Relaxed structures: P6/mmm AlB2(10-12) on P42/mnm MgSb2O6(001)

5 cells of AlB2(10-12) on 4 of MgSb2O6(001), with [4-2-2-3] along [110]; the film is strained by −1.6% and −3.9% in the plane and +2.9% along its normal. The learned potential PET-MAD placed the film on the substrate, for up to three pairs of terminations. DFT then relaxed up to 6 Å on each side of the interface, with the rest of the substrate held and the rest of the film rigid, and the same atoms of each slab alone.

The interface (40 Al, 80 B, 16 Mg, 96 O and 32 Sb atoms), relaxed in r2SCAN+rVV10:
264
Lattice="4.6503 4.6503 0 -9.3006 9.3006 0 0 0 44.8" pbc="T T F"
O -1.277 3.37 7.055
O -3.37 5.928 7.059
O 1.28 5.928 7.059
O -5.927 8.02 7.055
O -1.277 8.02 7.055
O -8.02 10.578 7.059
O -3.37 10.578 7.059
O -5.927 12.67 7.055
Sb 0 0 7.495
Sb -4.65 4.65 7.495
Sb 0 4.65 7.495
Sb -4.65 9.3 7.495
Mg 2.325 2.324 8.669
Mg -2.326 6.974 8.669
Mg 2.324 6.974 8.669
Mg -2.326 11.624 8.669
O 0.914 3.735 8.97
O -0.915 5.564 8.971
O 3.736 5.564 8.971
O -3.736 8.385 8.97
O 0.914 8.385 8.97
O -5.565 10.214 8.971
O -0.915 10.214 8.971
O -3.736 13.035 8.97
O 1.405 1.403 10.467
O -1.405 3.246 10.466
O 3.245 3.246 10.466
Sb -4.649 4.649 10.507
Sb 0.001 4.649 10.507
O -3.246 6.054 10.467
O 1.405 6.054 10.467
O -6.056 7.896 10.466
O -1.405 7.896 10.466
Sb -9.299 9.299 10.507
Sb -4.649 9.299 10.507
O -3.246 10.704 10.467
O -0.921 0.924 11.972
Sb -2.325 2.325 11.966
Sb 2.326 2.325 11.966
O -3.727 3.727 11.972
O 0.923 3.727 11.972
O -5.571 5.574 11.972
O -0.921 5.574 11.972
Sb -6.975 6.975 11.966
Sb -2.325 6.975 11.966
O -8.377 8.378 11.972
O -3.727 8.378 11.972
O -5.571 10.225 11.972
Mg 0 0 13.535
O 1.437 1.437 13.535
O -1.437 3.213 13.535
O 3.213 3.213 13.535
Mg -4.65 4.65 13.535
Mg 0 4.65 13.535
O -3.213 6.087 13.535
O 1.437 6.087 13.535
O -6.087 7.864 13.535
O -1.437 7.864 13.535
Mg -4.65 9.301 13.535
O -3.213 10.737 13.535
O -0.921 0.921 15.12
Sb -2.325 2.325 15.085
Sb 2.325 2.325 15.085
O -3.729 3.729 15.12
O 0.921 3.729 15.12
O -5.571 5.571 15.12
O -0.921 5.571 15.12
Sb -6.975 6.975 15.085
Sb -2.325 6.975 15.085
O -8.38 8.38 15.12
O -3.729 8.38 15.12
O -5.571 10.221 15.12
Sb 0 0 16.611
O 1.404 1.404 16.576
O -1.404 3.246 16.576
O 3.246 3.246 16.576
Sb -4.65 4.65 16.611
Sb 0 4.65 16.611
O -3.246 6.055 16.576
O 1.404 6.055 16.576
O -6.055 7.896 16.576
O -1.404 7.896 16.576
Sb -4.65 9.301 16.611
O -3.246 10.705 16.576
O -0.888 0.888 18.162
Mg -2.325 2.325 18.162
Mg 2.325 2.325 18.162
O -3.762 3.762 18.162
O 0.888 3.762 18.162
O -5.539 5.539 18.162
O -0.888 5.539 18.162
Mg -6.975 6.975 18.162
Mg -2.325 6.975 18.162
O -8.412 8.412 18.162
O -3.762 8.412 18.162
O -5.539 10.189 18.162
O -1.39 3.216 19.727
Sb -0.017 4.635 19.705
Sb -4.644 4.676 19.713
O 1.392 6.032 19.705
O -1.418 7.941 19.749
Sb -4.635 9.322 19.703
Sb -4.662 13.925 19.707
O 1.369 1.396 19.76
O -3.232 6.076 19.771
O -6.014 7.899 19.755
O -3.207 10.686 19.755
O -6.063 12.52 19.781
O 0.945 8.345 21.141
O 0.925 3.791 21.215
O 3.694 5.481 21.229
O -5.52 5.569 21.248
O -0.895 5.636 21.218
Sb 2.321 6.908 21.176
Sb -6.903 6.953 21.226
Sb -2.295 7.017 21.228
O -5.593 10.242 21.196
O -3.708 12.946 21.182
Sb 2.251 2.322 21.276
O -3.708 8.421 21.252
O -1.457 3.342 22.555
O 1.286 1.373 22.708
Mg -4.725 9.434 22.745
O -3.248 6.202 22.811
O 1.492 6.155 22.832
O -6.028 7.889 22.84
O -1.282 7.92 22.839
O -3.182 10.708 22.782
Mg -4.598 13.72 22.78
O 3.073 3.156 22.909
Mg -4.125 4.333 22.941
Mg 0.031 4.735 22.85
Sb -1.716 2.252 24.199
Sb -2.483 7.351 24.298
O 0.317 3.538 24.411
Sb -2.302 11.574 24.355
Sb 1.873 2.371 24.481
O -8.295 8.364 24.452
O -3.046 3.619 24.694
O -1.495 5.831 24.878
O -4.687 10.718 25.311
O 3.053 3.952 25.579
Al -4.678 12.483 25.811
Al -2.476 4.76 25.942
O -4.216 5.395 26.237
O -5.256 8.057 26.481
Al 2.639 5.327 26.696
Al -4.619 9.748 26.783
Al -3.945 6.926 27.189
Al -0.711 9.287 27.546
B -0.14 1.85 27.593
B -1.103 4.604 27.633
Al 0.173 6.356 27.589
B -1.838 7.447 27.626
B -8.4 8.424 27.656
B -2.663 10.299 27.735
B -1.348 2.98 27.913
Al -6.448 7.669 27.901
B 4.355 4.891 28.022
B -3.892 11.432 28.044
B -2.119 5.858 28.084
B -2.925 8.679 28.109
Al -7.501 10.352 28.052
Al 0.805 3.701 28.188
B 2.858 4.399 28.822
B -5.436 10.889 28.775
B 1.894 7.173 28.852
B -3.59 5.378 28.972
B -4.397 8.171 29.051
B 2.698 2.766 29.332
B 0.78 8.382 29.348
B 1.729 5.573 29.419
B -4.723 6.549 29.424
B -5.614 9.297 29.419
Al -4.464 12.794 29.746
Al -0.797 1.626 29.755
Al -1.705 4.413 29.752
Al -3.454 10.051 29.845
Al -2.514 7.243 29.867
B 1.345 2.32 30.322
B 0.392 5.112 30.38
B -6.071 6.087 30.434
B -0.502 7.933 30.427
B -7.004 8.852 30.37
B 0.167 3.48 30.787
B -8.191 10.002 30.801
B -0.739 6.287 30.855
B -7.238 7.245 30.867
B -1.645 9.109 30.899
Al 2.301 4.196 31.205
Al -4.185 5.143 31.199
Al 1.374 6.992 31.177
Al -6.063 10.728 31.189
Al -5.121 7.952 31.253
B -0.257 0.258 31.759
B -1.19 3.043 31.759
B -2.111 5.843 31.798
B -3.028 8.645 31.82
B -3.98 11.425 31.77
B -1.407 1.427 32.24
B -2.337 4.217 32.24
B -3.268 7.007 32.24
B -4.198 9.797 32.24
B -5.128 12.588 32.24
Al 0.719 2.137 32.718
Al -0.211 4.927 32.718
Al -1.141 7.718 32.718
Al -7.652 8.648 32.718
Al -2.072 10.508 32.718
B 2.822 2.835 33.172
B -3.688 3.765 33.172
B 1.892 5.625 33.172
B -4.618 6.556 33.172
B -5.548 9.346 33.172
B 1.679 4.005 33.654
B -4.831 4.935 33.654
B 0.749 6.795 33.654
B -5.761 7.725 33.654
B -6.691 10.515 33.654
Al -1.806 2.845 34.155
Al 3.775 4.705 34.155
Al -2.736 5.635 34.155
Al -3.666 8.425 34.155
Al -4.596 11.216 34.155
B 0.311 3.546 34.548
B -0.619 6.337 34.548
B -7.129 7.267 34.548
B -1.549 9.127 34.548
B -8.059 10.057 34.548
B 0.086 1.923 34.993
B -0.844 4.713 34.993
B -1.774 7.503 34.993
B -8.284 8.433 34.993
B -2.704 10.293 34.993
Al 2.233 2.638 35.59
Al 1.303 5.428 35.59
Al -5.207 6.359 35.59
Al 0.373 8.219 35.59
Al -6.137 9.149 35.59
B -1.249 1.475 35.985
B -2.179 4.265 35.985
B -3.11 7.055 35.985
B -4.04 9.846 35.985
B -4.97 12.636 35.985
B -2.347 2.661 36.529
B 3.234 4.521 36.529
B -3.277 5.451 36.529
B -4.207 8.241 36.529
B -5.137 11.031 36.529
Al -0.294 3.348 37.094
Al -1.224 6.138 37.094
Al -2.155 8.928 37.094
Al -8.665 9.858 37.094
Al -3.085 11.719 37.094
B 1.81 4.048 37.441
B -4.7 4.978 37.441
B 0.88 6.838 37.441
B -5.63 7.769 37.441
B -6.56 10.559 37.441
B 1.552 2.412 37.726
B 0.622 5.202 37.726
B -5.889 6.132 37.726
B -0.308 7.992 37.726
B -6.819 8.922 37.726

The strained slab of P6/mmm AlB2(10-12) alone (40 Al and 80 B atoms), relaxed in r2SCAN+rVV10:
120
Lattice="4.6503 4.6503 0 -9.3006 9.3006 0 0 0 24" pbc="T T F"
Al 0.53 3.662 6.414
Al -0.401 6.454 6.412
Al -6.912 7.383 6.408
Al -1.327 9.245 6.428
Al -7.843 10.174 6.413
B -0.351 1.819 6.944
Al -3.372 3.912 6.899
B -1.279 4.61 6.944
Al 2.208 5.768 6.899
Al -4.301 6.702 6.899
B -2.209 7.401 6.947
Al -5.235 9.497 6.897
B -3.139 10.191 6.947
Al -6.163 12.279 6.899
B -4.072 12.98 6.943
B -1.309 3.05 7.55
B 4.273 4.91 7.552
B -2.237 5.841 7.552
B -3.17 8.63 7.551
B -4.095 11.422 7.554
B -2.572 2.629 8.661
B 3.009 4.489 8.663
B -3.502 5.419 8.662
B -4.435 8.209 8.66
B -5.36 11.001 8.664
B 2.782 2.863 9.1
B -3.729 3.793 9.099
B 1.851 5.652 9.099
B -4.66 6.582 9.099
B -5.59 9.373 9.099
Al -0.573 1.744 9.354
Al -1.503 4.534 9.355
Al -2.434 7.323 9.356
Al -3.364 10.115 9.356
Al -4.293 12.905 9.355
B 1.406 2.403 10.04
B 0.476 5.193 10.04
B -6.035 6.123 10.041
B -0.455 7.983 10.04
B -6.965 8.914 10.04
B 0.25 3.568 10.487
B -0.68 6.358 10.488
B -7.191 7.288 10.488
B -1.611 9.148 10.487
B -8.121 10.078 10.488
Al 2.371 4.276 10.846
Al -4.139 5.206 10.845
Al 1.441 7.066 10.846
Al -5.069 7.996 10.846
Al -5.999 10.786 10.846
B -0.194 0.321 11.433
B -1.124 3.111 11.433
B -2.054 5.901 11.433
B -2.984 8.691 11.432
B -3.914 11.482 11.433
B -1.354 1.484 11.874
B -2.284 4.274 11.874
B -3.214 7.064 11.874
B -4.144 9.855 11.874
B -5.074 12.645 11.874
Al 0.772 2.194 12.352
Al -0.158 4.984 12.352
Al -1.088 7.775 12.352
Al -7.598 8.705 12.352
Al -2.018 10.565 12.352
B 2.876 2.892 12.806
B -3.634 3.822 12.806
B 1.946 5.682 12.806
B -4.564 6.613 12.806
B -5.495 9.403 12.806
B 1.733 4.062 13.288
B -4.777 4.992 13.288
B 0.803 6.852 13.288
B -5.707 7.782 13.288
B -6.637 10.572 13.288
Al -1.752 2.902 13.788
Al 3.828 4.762 13.788
Al -2.682 5.692 13.788
Al -3.612 8.482 13.788
Al -4.542 11.273 13.788
B 0.365 3.603 14.181
B -0.565 6.394 14.181
B -7.076 7.324 14.181
B -1.495 9.184 14.181
B -8.006 10.114 14.181
B 0.14 1.98 14.627
B -0.79 4.77 14.627
B -1.72 7.56 14.627
B -8.23 8.49 14.627
B -2.65 10.35 14.627
Al 2.287 2.695 15.224
Al 1.357 5.486 15.224
Al -5.154 6.416 15.224
Al 0.427 8.276 15.224
Al -6.084 9.206 15.224
B -1.196 1.532 15.618
B -2.126 4.322 15.618
B -3.056 7.113 15.618
B -3.986 9.903 15.618
B -4.916 12.693 15.618
B -2.293 2.718 16.162
B 3.287 4.578 16.162
B -3.223 5.508 16.162
B -4.153 8.298 16.162
B -5.083 11.088 16.162
Al -0.241 3.405 16.727
Al -1.171 6.195 16.727
Al -2.101 8.985 16.727
Al -8.611 9.916 16.727
Al -3.031 11.776 16.727
B 1.864 4.105 17.075
B -4.646 5.035 17.075
B 0.934 6.896 17.075
B -5.577 7.826 17.075
B -6.507 10.616 17.075
B 1.605 2.469 17.359
B 0.675 5.259 17.359
B -5.835 6.189 17.359
B -0.255 8.049 17.359
B -6.765 8.979 17.359

The interface (40 Al, 80 B, 16 Mg, 96 O and 32 Sb atoms), relaxed in r2SCAN+rVV10:
264
Lattice="4.6503 4.6503 0 -9.3006 9.3006 0 0 0 43.2" pbc="T T F"
O -1.277 3.37 6.676
O -3.37 5.928 6.68
O 1.28 5.928 6.68
O -5.927 8.02 6.676
O -1.277 8.02 6.676
O -8.02 10.578 6.68
O -3.37 10.578 6.68
O -5.927 12.67 6.676
Sb 0 0 7.116
Sb -4.65 4.65 7.116
Sb 0 4.65 7.116
Sb -4.65 9.3 7.116
Mg 2.325 2.324 8.29
Mg -2.326 6.974 8.29
Mg 2.324 6.974 8.29
Mg -2.326 11.624 8.29
O 0.914 3.735 8.592
O -0.915 5.564 8.592
O 3.736 5.564 8.592
O -3.736 8.385 8.592
O 0.914 8.385 8.592
O -5.565 10.214 8.592
O -0.915 10.214 8.592
O -3.736 13.035 8.592
O 1.405 1.403 10.089
O -1.405 3.246 10.088
O 3.245 3.246 10.088
Sb -4.649 4.649 10.128
Sb 0.001 4.649 10.128
O -3.246 6.054 10.089
O 1.405 6.054 10.089
O -6.056 7.896 10.088
O -1.405 7.896 10.088
Sb -9.299 9.299 10.128
Sb -4.649 9.299 10.128
O -3.246 10.704 10.089
O -0.921 0.924 11.593
Sb -2.325 2.325 11.587
Sb 2.326 2.325 11.587
O -3.727 3.727 11.594
O 0.923 3.727 11.594
O -5.571 5.574 11.593
O -0.921 5.574 11.593
Sb -6.975 6.975 11.587
Sb -2.325 6.975 11.587
O -8.377 8.378 11.594
O -3.727 8.378 11.594
O -5.571 10.225 11.593
Mg 0 0 13.156
O 1.437 1.437 13.156
O -1.437 3.213 13.156
O 3.213 3.213 13.156
Mg -4.65 4.65 13.156
Mg 0 4.65 13.156
O -3.213 6.087 13.156
O 1.437 6.087 13.156
O -6.087 7.864 13.156
O -1.437 7.864 13.156
Mg -4.65 9.301 13.156
O -3.213 10.737 13.156
O -0.921 0.921 14.742
Sb -2.325 2.325 14.706
Sb 2.325 2.325 14.706
O -3.729 3.729 14.742
O 0.921 3.729 14.742
O -5.571 5.571 14.742
O -0.921 5.571 14.742
Sb -6.975 6.975 14.706
Sb -2.325 6.975 14.706
O -8.38 8.38 14.742
O -3.729 8.38 14.742
O -5.571 10.221 14.742
Sb 0 0 16.233
O 1.404 1.404 16.198
O -1.404 3.246 16.198
O 3.246 3.246 16.198
Sb -4.65 4.65 16.233
Sb 0 4.65 16.233
O -3.246 6.055 16.198
O 1.404 6.055 16.198
O -6.055 7.896 16.198
O -1.404 7.896 16.198
Sb -4.65 9.301 16.233
O -3.246 10.705 16.198
O -0.888 0.888 17.783
Mg -2.325 2.325 17.783
Mg 2.325 2.325 17.783
O -3.762 3.762 17.783
O 0.888 3.762 17.783
O -5.539 5.539 17.783
O -0.888 5.539 17.783
Mg -6.975 6.975 17.783
Mg -2.325 6.975 17.783
O -8.412 8.412 17.783
O -3.762 8.412 17.783
O -5.539 10.189 17.783
O -1.426 3.245 19.334
Sb -0.024 4.636 19.318
Sb -4.654 4.653 19.335
O 1.399 6.018 19.332
Sb -9.289 9.294 19.34
Sb -4.643 9.309 19.349
O -3.253 6.06 19.369
O -6.048 7.908 19.378
O -1.421 7.919 19.375
O -7.876 10.685 19.35
O -3.234 10.71 19.399
O -6.044 12.552 19.356
O -0.857 0.966 20.825
Sb 2.318 2.328 20.816
O -3.709 3.72 20.813
O 0.867 3.689 20.801
O -0.946 5.573 20.797
Sb 2.313 6.934 20.782
O -5.51 5.604 20.851
Sb -6.935 6.983 20.873
Sb -2.349 6.992 20.855
O -8.331 8.407 20.861
O -3.763 8.381 20.864
O -5.581 10.226 20.86
O 3.217 3.386 22.234
O 1.402 5.977 22.294
O -1.389 7.956 22.312
O -1.524 3.168 22.353
Mg -0.123 4.627 22.4
O -3.174 10.695 22.401
O 1.486 1.555 22.477
Mg -4.53 4.652 22.466
O -3.098 6.136 22.491
O -6.071 7.825 22.487
Mg -9.157 9.327 22.533
Mg -4.699 9.344 22.557
Sb 2.259 6.835 23.835
Sb 2.332 2.763 23.85
O 0.644 3.693 24.04
Sb -2.023 7.105 23.963
O -5.395 10.694 24.037
Sb -2.326 11.508 23.997
O 3.412 5.16 24.081
O -5.235 5.517 24.136
O -0.982 5.455 24.053
O 0.531 7.822 24.174
O -3.884 8.431 24.189
O -8.097 8.576 24.2
B -4.402 5.427 25.217
Al -0.349 4.427 25.334
B -3.694 3.863 25.439
B -4.388 8.256 25.437
B -5.383 10.899 25.409
B 3.406 4.884 25.566
B -2.084 3.075 25.788
Al -8.463 9.002 25.859
B -6.178 12.385 25.97
B 2.2 5.965 26.284
B -4.253 6.762 26.295
B -5.115 9.533 26.311
Al -0.367 1.978 26.726
Al -2.225 7.409 26.762
Al -3.178 10.347 26.772
B 0.768 5.45 27.047
B 1.779 2.672 27.13
B -0.152 8.266 27.073
B -6.645 9.156 27.148
B -5.732 6.367 27.186
B 0.592 3.824 27.575
B -0.371 6.612 27.559
B -6.921 7.535 27.561
B -1.355 9.378 27.569
B -7.766 10.339 27.6
Al 1.716 7.455 27.812
Al 2.697 4.517 27.914
Al -3.814 5.414 27.941
Al -5.663 11.031 27.908
Al -4.758 8.194 27.988
B -1.74 6.141 28.547
B -3.624 11.717 28.55
B 0.155 0.569 28.571
B -0.778 3.364 28.573
B -2.672 8.925 28.615
B -1.022 1.738 29
B -1.97 4.508 28.991
B -4.776 12.886 28.995
B -2.863 7.311 29.103
B -3.805 10.099 29.092
Al 0.168 5.24 29.326
Al 1.123 2.454 29.433
Al -0.737 7.997 29.417
Al -7.289 8.945 29.387
Al -1.693 10.802 29.441
B 2.26 5.921 29.933
B -4.261 6.84 29.938
B -5.196 9.637 29.944
B -3.313 4.059 29.977
B -6.107 12.437 29.983
B 2.035 4.297 30.418
B -4.479 5.213 30.411
B 1.105 7.08 30.405
B -5.417 8.01 30.407
B -6.34 10.807 30.42
Al -1.438 3.139 30.891
Al 4.143 4.999 30.891
Al -2.368 5.929 30.891
Al -3.298 8.72 30.891
Al -4.228 11.51 30.891
B 0.689 3.845 31.364
B -0.241 6.635 31.364
B -6.752 7.565 31.364
B -1.171 9.425 31.364
B -7.682 10.355 31.364
B 0.468 2.222 31.836
B -0.462 5.012 31.836
B -1.392 7.802 31.836
B -7.902 8.732 31.836
B -2.322 10.592 31.836
Al 2.574 2.926 32.306
Al 1.644 5.716 32.306
Al -4.867 6.646 32.306
Al 0.714 8.506 32.306
Al -5.797 9.436 32.306
B -0.902 1.763 32.737
B -1.832 4.553 32.737
B -2.763 7.343 32.737
B -3.692 10.133 32.737
B -4.623 12.923 32.737
B -2.053 2.93 33.196
B 3.527 4.79 33.196
B -2.983 5.72 33.196
B -3.913 8.51 33.196
B -4.844 11.3 33.196
Al 0.057 3.635 33.723
Al -0.873 6.425 33.723
Al -1.803 9.216 33.723
Al -8.314 10.146 33.723
Al -2.733 12.006 33.723
B 2.199 4.345 34.171
B -4.311 5.275 34.171
B 1.269 7.135 34.171
B -5.242 8.065 34.171
B -6.171 10.855 34.171
B 2.02 2.737 34.69
B 1.09 5.527 34.69
B -5.421 6.457 34.69
B 0.16 8.317 34.69
B -6.351 9.247 34.69
Al -1.517 1.564 35.356
Al -2.447 4.354 35.356
Al -3.377 7.144 35.356
Al -4.307 9.935 35.356
Al -5.237 12.725 35.356
B 0.581 2.258 35.567
B -0.349 5.049 35.567
B -1.279 7.839 35.567
B -7.79 8.769 35.567
B -2.209 10.629 35.567
B 0.36 0.636 35.893
B -0.57 3.426 35.893
B -1.5 6.216 35.893
B -2.43 9.007 35.893
B -3.36 11.797 35.893
Al 1.538 4.138 36.581
Al -4.972 5.068 36.581
Al 0.608 6.928 36.581
Al -5.902 7.858 36.581
Al -6.832 10.648 36.581

The strained slab of P6/mmm AlB2(10-12) alone (40 Al and 80 B atoms), relaxed in r2SCAN+rVV10:
120
Lattice="4.6503 4.6503 0 -9.3006 9.3006 0 0 0 24" pbc="T T F"
B -2.086 2.927 6.598
B 3.494 4.787 6.598
B -3.016 5.716 6.599
B -3.946 8.506 6.599
B -4.877 11.297 6.599
Al -0.174 2.015 6.909
B -3.25 4.087 6.948
Al -1.103 4.804 6.909
B 2.331 5.948 6.948
B -4.179 6.876 6.948
Al -2.034 7.594 6.909
B -5.109 9.668 6.947
Al -2.964 10.385 6.909
B -6.039 12.459 6.947
Al -3.894 13.176 6.909
B 1.787 2.665 7.855
B 0.858 5.454 7.856
B -5.655 6.387 7.856
B -0.073 8.245 7.856
B -6.584 9.177 7.855
B 0.635 3.829 8.36
B -0.294 6.619 8.36
B -6.806 7.552 8.36
B -1.224 9.411 8.359
B -7.736 10.34 8.361
Al 2.776 4.544 8.68
Al -3.735 5.474 8.68
Al 1.846 7.334 8.68
Al -4.665 8.264 8.68
Al -5.595 11.054 8.68
B 0.197 0.582 9.349
B -0.733 3.373 9.349
B -1.663 6.163 9.349
B -2.592 8.953 9.348
B -3.523 11.742 9.349
B -0.959 1.747 9.823
B -1.89 4.537 9.823
B -2.82 7.327 9.824
B -3.75 10.116 9.824
B -4.679 12.906 9.823
Al 1.165 2.456 10.126
Al 0.236 5.246 10.126
Al -0.694 8.036 10.126
Al -7.205 8.966 10.126
Al -1.625 10.826 10.126
B -3.263 4.077 10.738
B 2.317 5.937 10.737
B -4.194 6.867 10.738
B -5.124 9.658 10.738
B -6.053 12.448 10.737
B 2.08 4.307 11.184
B -4.43 5.237 11.184
B 1.15 7.097 11.184
B -5.36 8.027 11.184
B -6.29 10.818 11.184
Al -1.387 3.156 11.665
Al 4.194 5.016 11.665
Al -2.317 5.946 11.665
Al -3.247 8.736 11.665
Al -4.177 11.526 11.665
B 0.74 3.861 12.138
B -0.19 6.652 12.138
B -6.701 7.582 12.138
B -1.12 9.442 12.138
B -7.631 10.372 12.138
B 0.519 2.238 12.61
B -0.411 5.029 12.61
B -1.341 7.819 12.61
B -7.851 8.749 12.61
B -2.271 10.609 12.61
Al 2.624 2.942 13.08
Al 1.694 5.732 13.08
Al -4.816 6.662 13.08
Al 0.764 8.522 13.08
Al -5.746 9.452 13.08
B -0.852 1.779 13.511
B -1.782 4.569 13.511
B -2.712 7.359 13.511
B -3.642 10.15 13.511
B -4.572 12.94 13.511
B -2.002 2.946 13.97
B 3.578 4.806 13.97
B -2.933 5.737 13.97
B -3.863 8.527 13.97
B -4.793 11.317 13.97
Al 0.108 3.652 14.496
Al -0.822 6.442 14.496
Al -7.333 7.372 14.496
Al -1.752 9.232 14.496
Al -8.263 10.162 14.496
B 2.25 4.361 14.944
B -4.261 5.291 14.944
B 1.32 7.151 14.944
B -5.191 8.082 14.944
B -6.121 10.872 14.944
B 2.071 2.753 15.463
B 1.14 5.543 15.463
B -5.37 6.473 15.463
B 0.21 8.333 15.463
B -6.3 9.263 15.463
Al -1.466 1.581 16.13
Al -2.396 4.371 16.13
Al -3.326 7.161 16.13
Al -4.256 9.951 16.13
Al -5.186 12.741 16.13
B 0.632 2.275 16.34
B -0.299 5.065 16.34
B -1.229 7.855 16.34
B -7.739 8.785 16.34
B -2.159 10.645 16.34
B 0.411 0.652 16.666
B -0.519 3.443 16.666
B -1.449 6.233 16.666
B -2.379 9.023 16.666
B -3.309 11.813 16.666
Al 1.589 4.154 17.354
Al -4.922 5.084 17.354
Al 0.659 6.944 17.354
Al -5.852 7.874 17.354
Al -6.782 10.665 17.354
